Relaxed surfaces of Ca6RhPd3O12 (P-1)

Miller indices refer to the conventional cell with roughly a = 6.5 Å, b = 6.5 Å, c = 6.5 Å, alpha = 89.4°, beta = 89.4°, gamma = 92.3°. A slab's termination, or an adsorbate's site, needn't be the most stable one. Unless it was free, the lattice is the bulk crystal's, which may come from another functional.

A (01-1) slab (18 Ca, 36 O, 9 Pd and 3 Rh atoms, net moment 3 μB), relaxed in r2SCAN:
66
Lattice="6.5026 0 0 -0.1441 9.26 0 0 0 27.8059" pbc="T T F"
O 4.142 3.336 7.727
O 5.872 5.854 7.736
Ca 4.085 7.603 7.836
Ca 5.89 1.648 8.002
Ca 1.512 4.782 8.264
O 3.612 0.502 8.423
O 5.969 8.648 8.405
O 1.318 2.599 8.566
O 1.958 7.131 8.666
Pd 4.493 4.938 8.87
Pd 3.267 2.331 9.199
Rh 0.052 6.976 9.284
Pd 2.097 8.939 9.646
O 4.683 6.709 9.946
O 5.122 2.173 10.045
O 3.052 4.117 10.108
O 0.589 5.345 10.333
Ca 5.032 9.18 10.6
O 2.499 1.314 10.795
Ca 0.733 3.037 10.91
O 0.688 8.107 10.853
Ca 2.599 6.342 11.079
Ca 4.11 2.96 12.036
Ca 6.017 6.23 12.33
O 6.071 1.137 12.397
O 4.084 8.012 12.361
Ca 1.739 0.071 12.679
O 6.087 3.894 12.889
O 3.66 5.196 12.943
O 2.044 2.638 13.122
O 1.527 7.073 13.23
Pd 4.664 0.312 13.599
Rh 0.242 2.312 13.903
Pd 3.422 6.942 13.903
Pd 2.323 4.312 14.207
O 5.316 6.81 14.576
O 4.943 1.986 14.684
O 0.9 0.73 14.917
O 3.183 8.688 14.863
Ca 5.248 4.553 15.127
O 0.916 3.487 15.409
O 2.759 5.871 15.445
Ca 0.826 7.653 15.476
Ca 2.878 1.664 15.769
Ca 4.244 7.542 16.727
Ca 6.254 1.587 16.896
O 4.488 3.31 17.011
O 6.155 5.777 16.953
Ca 1.811 4.704 17.206
O 6.254 8.539 17.472
O 3.936 0.507 17.697
O 1.865 2.451 17.761
O 2.16 7.175 17.86
Pd 4.746 4.945 18.16
Rh 0.289 6.908 18.522
Pd 3.72 2.293 18.607
Pd 2.35 8.946 18.936
O 4.885 6.753 19.14
O 5.67 2.025 19.24
O 3.376 4.122 19.383
O 0.874 5.236 19.401
Ca 5.332 9.102 19.541
Ca 1.098 2.976 19.804
Ca 2.758 6.281 19.97
O 2.845 1.288 20.079
O 0.971 8.03 20.07

A (10-1) slab (18 Ca, 36 O, 9 Pd and 3 Rh atoms, net moment 3 μB), relaxed in r2SCAN:
66
Lattice="6.5288 0 0 0.2098 9.2871 0 0 0 27.7466" pbc="T T F"
O 6.057 5.73 7.739
Ca 4.208 3.932 7.841
O 4.326 8.266 7.783
Ca 5.872 0.677 8.016
Ca 1.666 6.8 8.303
O 3.547 1.832 8.417
O 6.069 2.886 8.411
O 1.495 8.999 8.564
O 2.078 4.465 8.657
Pd 4.651 6.624 8.866
Rh 3.418 9.253 9.18
Pd 0.16 4.603 9.277
Pd 2.187 2.653 9.638
O 4.81 4.857 9.942
O 5.064 0.135 10.039
O 3.202 7.418 10.086
O 0.707 6.252 10.337
Ca 5.11 2.38 10.58
O 2.474 1.003 10.751
O 0.755 3.486 10.85
Ca 0.847 8.561 10.919
Ca 2.722 5.27 11.074
Ca 4.228 8.571 11.993
Ca 6.146 5.352 12.291
O 6.083 1.169 12.384
O 4.167 3.53 12.351
Ca 1.729 2.223 12.685
O 6.201 7.672 12.846
O 3.765 6.416 12.937
O 2.157 8.949 13.057
O 1.647 4.507 13.223
Pd 4.63 1.97 13.57
Rh 3.521 4.627 13.873
Pd 0.361 9.27 13.873
Pd 2.412 7.284 14.177
O 5.394 4.747 14.523
O 4.885 0.305 14.689
O 3.277 2.837 14.809
O 0.841 1.581 14.901
Ca 5.313 7.03 15.061
O 2.875 5.723 15.396
O 0.959 8.084 15.363
Ca 0.896 3.901 15.456
Ca 2.813 0.683 15.754
Ca 4.319 3.983 16.673
Ca 6.195 0.693 16.828
O 6.287 5.768 16.896
O 4.568 8.25 16.996
Ca 1.932 6.874 17.166
O 6.335 3.001 17.409
O 3.839 1.835 17.661
O 1.978 9.118 17.707
O 2.232 4.397 17.804
Pd 4.855 6.6 18.109
Pd 0.353 4.651 18.469
Rh 3.623 0.001 18.567
Pd 2.391 2.629 18.88
O 4.964 4.788 19.089
O 5.547 0.254 19.182
O 0.973 6.367 19.335
O 3.495 7.421 19.33
Ca 5.376 2.454 19.443
Ca 1.17 8.576 19.73
Ca 2.834 5.321 19.905
O 2.716 0.987 19.963
O 0.985 3.524 20.007
